Relaxed point defects in Zn4CuLiAl2O8 (Pm)

Each is one defect in a periodic cell, named by the atoms that it adds and removes. Nearby atoms may have rearranged, and its site needn't be the most stable one. Unless it was free, the lattice is the bulk crystal's, which may come from another functional.

Li in place of one Zn atom (Al20Cu10Li11O80Zn39, charge -1), loosely relaxed in r2SCAN:
160
Lattice="0 12.8914 0 5.428 6.4457 -10.2566 -10.8401 6.4457 -5.0726" pbc="T T T"
O -6.333 12.892 -13.562
O -6.336 19.341 -13.563
O -3.637 11.14 -13.383
O -3.661 14.627 -13.365
O -3.652 17.593 -13.375
O -3.643 21.08 -13.381
O -6.144 16.125 -13.342
O -6.134 22.563 -13.336
Zn -1.727 11.323 -12.86
Li -4.455 12.926 -12.812
Li -1.745 14.492 -12.839
Al -4.442 16.091 -12.82
Zn -1.745 17.661 -12.844
Li -4.486 19.331 -12.808
Zn -1.743 20.958 -12.846
Al -4.445 22.563 -12.816
O -4.386 9.67 -11.053
O 1.047 9.666 -11.078
O 1.066 16.123 -11.074
O -4.425 16.119 -11.047
O 3.686 7.837 -10.876
O -1.735 11.499 -10.85
O 3.684 11.5 -10.874
O 3.69 14.284 -10.869
O 3.696 17.951 -10.871
O -7.165 11.5 -10.826
O -4.626 12.89 -10.798
O 0.81 12.89 -10.817
O -7.169 14.278 -10.829
O -1.726 14.294 -10.844
O -7.17 17.952 -10.835
O -1.74 17.955 -10.842
O -4.623 19.338 -10.805
O 0.802 19.341 -10.82
O -7.163 20.732 -10.836
O -1.739 20.73 -10.85
Cu -1.253 16.108 -10.494
Cu -6.615 9.669 -10.399
Cu -1.202 9.673 -10.436
Cu 4.242 9.668 -10.447
Cu -6.62 16.115 -10.41
Cu 4.234 16.117 -10.449
Zn 1.795 8.064 -10.267
Zn -3.625 11.283 -10.255
Zn 1.784 11.278 -10.269
Al 4.573 12.889 -10.253
Zn -3.593 14.51 -10.298
Zn 1.783 14.51 -10.276
Zn -3.638 17.709 -10.256
Zn 1.798 17.725 -10.27
Al 4.584 19.344 -10.251
Al -6.276 12.892 -10.206
Al -0.859 12.911 -10.248
Al -6.278 19.339 -10.216
Al -0.853 19.341 -10.227
Zn -3.635 20.955 -10.249
O -0.908 12.883 -8.471
O -6.338 19.336 -8.457
O -0.916 19.342 -8.462
O -6.343 12.892 -8.443
O -3.646 8.192 -8.274
O 1.785 8.192 -8.289
O -3.645 11.144 -8.275
O 1.779 11.142 -8.29
O -3.649 14.638 -8.286
O 1.779 14.644 -8.292
O -3.649 17.593 -8.273
O 1.784 17.595 -8.289
O -9.066 21.084 -8.261
O -6.145 9.666 -8.207
O -0.717 9.663 -8.24
O -9.066 11.14 -8.246
O -9.061 14.639 -8.24
O -6.144 16.117 -8.222
O -0.719 16.122 -8.239
O -9.061 17.593 -8.245
Zn -1.751 14.515 -7.76
Zn 3.674 14.522 -7.753
Li 0.933 6.447 -7.712
Zn -7.173 8.064 -7.697
Zn -1.755 8.073 -7.718
Zn 3.69 8.077 -7.747
Al -4.454 9.669 -7.701
Al 0.97 9.666 -7.722
Zn -7.17 11.263 -7.691
Zn -1.749 11.268 -7.735
Zn 3.677 11.265 -7.749
Li -4.491 12.893 -7.698
Li 0.931 12.892 -7.722
Zn -7.163 14.518 -7.694
Al -4.453 16.11 -7.711
Al 0.965 16.12 -7.727
Zn -7.163 17.719 -7.693
Zn -1.753 17.709 -7.729
Zn 3.682 17.717 -7.744
Li -4.497 19.338 -7.694
O 1.038 9.667 -5.959
O 1.036 16.117 -5.964
O -9.789 9.657 -5.917
O -4.35 9.669 -5.946
O -9.794 16.119 -5.91
O -4.383 16.115 -5.946
O -1.749 14.282 -5.752
O -1.752 5.056 -5.733
O 0.794 6.445 -5.706
O -4.629 6.451 -5.702
O -7.166 7.841 -5.744
O -1.746 7.836 -5.729
O -7.167 11.479 -5.721
O -1.743 11.501 -5.74
O -10.039 12.885 -5.657
O -4.63 12.886 -5.683
O 0.795 12.892 -5.714
O -7.162 14.278 -5.706
O -7.157 17.951 -5.717
O -10.034 19.346 -5.664
Cu -1.2 9.669 -5.309
Cu -6.626 16.118 -5.283
Cu -1.208 16.112 -5.317
Zn 1.781 14.511 -5.158
Zn -3.658 4.839 -5.13
Zn 1.782 4.827 -5.147
Al -0.862 6.444 -5.112
Al -6.284 6.466 -5.071
Zn -3.651 8.055 -5.115
Zn 1.783 8.062 -5.146
Cu -6.546 9.634 -5.091
Zn -9.045 11.256 -5.092
Zn -3.638 11.274 -5.117
Zn 1.781 11.275 -5.148
Al -6.29 12.871 -5.091
Al -0.862 12.895 -5.123
Zn -9.056 14.506 -5.101
Zn -3.645 14.507 -5.136
Zn -9.045 17.736 -5.097
Zn -9.015 8.069 -5.034
O -0.917 12.896 -3.359
O -6.322 6.448 -3.334
O -0.916 6.445 -3.348
O -6.356 12.879 -3.328
O -3.646 4.695 -3.153
O -3.649 14.636 -3.157
O -0.723 3.222 -3.125
O -3.629 8.201 -3.147
O -6.135 9.666 -3.088
O -0.712 9.671 -3.125
O -3.632 11.146 -3.144
O -6.149 16.112 -3.096
Al -4.462 3.223 -2.585
Al 0.966 3.216 -2.601
Zn -1.756 4.819 -2.608
Li 0.931 6.441 -2.59
Li -4.541 6.461 -2.579
Zn -1.747 8.075 -2.603
Al -4.469 9.667 -2.58
Al 0.972 9.672 -2.599
Zn -1.745 11.267 -2.603
Li -4.506 12.883 -2.575
Li 0.932 12.9 -2.59
Zn -1.754 14.517 -2.609

One Cu vacancy (Al20Cu9Li10O80Zn40, charge -1), relaxed in r2SCAN:
159
Lattice="0 12.8914 0 5.428 6.4457 -10.2566 -10.8401 6.4457 -5.0726" pbc="T T T"
O -6.339 12.892 -13.555
O -6.339 19.337 -13.556
O -3.639 11.146 -13.385
O -3.647 14.638 -13.382
O -3.647 17.591 -13.382
O -3.639 21.083 -13.385
O -6.144 16.114 -13.332
O -6.138 22.56 -13.332
Zn -1.733 14.534 -12.885
Zn -1.734 17.695 -12.885
Zn -1.741 11.27 -12.845
Li -4.484 12.897 -12.812
Al -4.452 16.114 -12.819
Li -4.484 19.332 -12.812
Zn -1.741 20.959 -12.844
Al -4.449 22.56 -12.819
O -4.375 9.669 -11.058
O 1.052 9.669 -11.066
O -4.396 16.114 -11.052
O 1.074 16.114 -11.053
O 3.676 7.835 -10.865
O -1.738 11.498 -10.851
O 3.676 11.503 -10.865
O -1.744 14.281 -10.858
O 3.685 14.282 -10.862
O -1.744 17.948 -10.858
O 3.685 17.946 -10.863
O -1.738 20.731 -10.85
O -7.157 11.495 -10.832
O -4.627 12.893 -10.806
O 0.798 12.891 -10.815
O -7.164 14.278 -10.82
O -7.164 17.95 -10.82
O -4.627 19.335 -10.807
O 0.798 19.338 -10.815
O -7.157 20.734 -10.832
Cu -1.199 9.669 -10.407
Cu 4.245 9.669 -10.441
Cu -6.618 16.114 -10.393
Cu -1.195 16.114 -10.43
Cu 4.242 16.114 -10.444
Zn 1.784 8.059 -10.253
Cu -6.584 9.669 -10.333
Zn -3.637 11.279 -10.25
Zn 1.784 11.278 -10.253
Zn -3.629 14.51 -10.253
Zn 1.794 14.501 -10.257
Zn -3.629 17.719 -10.253
Zn 1.794 17.727 -10.257
Zn -3.637 20.949 -10.251
Al -6.278 12.885 -10.201
Al -0.862 12.894 -10.231
Al 4.571 12.89 -10.247
Al -6.278 19.343 -10.201
Al -0.862 19.334 -10.231
Al 4.571 19.338 -10.246
O -0.92 12.889 -8.465
O -0.92 19.34 -8.465
O -6.338 12.883 -8.443
O -6.337 19.346 -8.442
O -3.642 8.189 -8.283
O 1.776 8.191 -8.278
O -3.642 11.148 -8.283
O 1.775 11.146 -8.278
O -3.643 14.637 -8.27
O 1.78 14.637 -8.279
O -3.644 17.592 -8.27
O 1.779 17.592 -8.279
O -6.128 9.668 -8.201
O -0.72 9.669 -8.23
O -9.055 11.138 -8.239
O -9.056 14.638 -8.233
O -6.139 16.114 -8.217
O -0.715 16.114 -8.233
O -9.056 17.591 -8.233
O -9.055 21.09 -8.239
Li 0.925 6.443 -7.702
Zn -1.758 8.072 -7.706
Zn 3.675 8.071 -7.735
Al -4.44 9.669 -7.687
Al 0.967 9.669 -7.711
Zn -1.759 11.265 -7.706
Zn 3.674 11.266 -7.735
Li -4.496 12.883 -7.687
Li 0.925 12.894 -7.702
Zn -7.156 14.505 -7.686
Zn -1.749 14.517 -7.722
Zn 3.676 14.519 -7.739
Al -4.451 16.114 -7.702
Al 0.971 16.114 -7.714
Zn -7.156 17.723 -7.687
Zn -1.75 17.712 -7.722
Zn 3.676 17.709 -7.739
Li -4.496 19.346 -7.687
Zn -7.151 8.09 -7.625
Zn -7.152 11.247 -7.626
O -4.234 9.668 -5.963
O 1.05 9.669 -5.951
O 1.047 16.114 -5.953
O -9.817 9.669 -5.9
O -9.797 16.114 -5.901
O -4.368 16.114 -5.94
O -1.745 5.054 -5.731
O -4.63 6.446 -5.683
O 0.803 6.439 -5.699
O -7.205 7.816 -5.719
O -1.736 7.833 -5.721
O -7.205 11.521 -5.719
O -1.736 11.504 -5.721
O -10.05 12.895 -5.657
O -4.63 12.89 -5.683
O 0.803 12.898 -5.699
O -7.146 14.297 -5.697
O -1.745 14.283 -5.73
O -7.146 17.931 -5.697
O -10.05 19.333 -5.657
Cu -1.186 9.668 -5.298
Cu -6.618 16.114 -5.281
Cu -1.191 16.114 -5.303
Zn -3.647 4.837 -5.122
Zn 1.801 4.823 -5.131
Al -0.854 6.441 -5.107
Al -6.297 6.477 -5.1
Zn -9.017 8.069 -5.113
Zn -3.656 8.063 -5.109
Zn 1.784 8.057 -5.136
Zn -9.016 11.268 -5.113
Zn -3.656 11.274 -5.109
Zn 1.785 11.28 -5.136
Al -6.297 12.86 -5.1
Al -0.854 12.896 -5.107
Zn -9.045 14.497 -5.106
Zn -3.647 14.5 -5.122
Zn 1.802 14.514 -5.131
Zn -9.045 17.731 -5.106
O -6.335 6.44 -3.33
O -0.911 6.443 -3.342
O -6.335 12.897 -3.33
O -0.911 12.894 -3.342
O -0.715 3.223 -3.122
O -3.643 4.698 -3.143
O -3.637 8.191 -3.13
O -0.71 9.668 -3.112
O -3.637 11.146 -3.129
O -3.642 14.639 -3.143
O -6.14 16.114 -3.084
O -6.136 9.669 -3.007
Al -4.453 3.223 -2.571
Al 0.972 3.223 -2.59
Zn -1.746 4.818 -2.598
Li 0.942 6.435 -2.581
Li -4.499 6.45 -2.57
Zn -1.743 8.071 -2.598
Al -4.457 9.668 -2.562
Al 0.976 9.668 -2.59
Zn -1.743 11.266 -2.598
Li -4.499 12.887 -2.571
Li 0.942 12.902 -2.581
Zn -1.746 14.519 -2.597
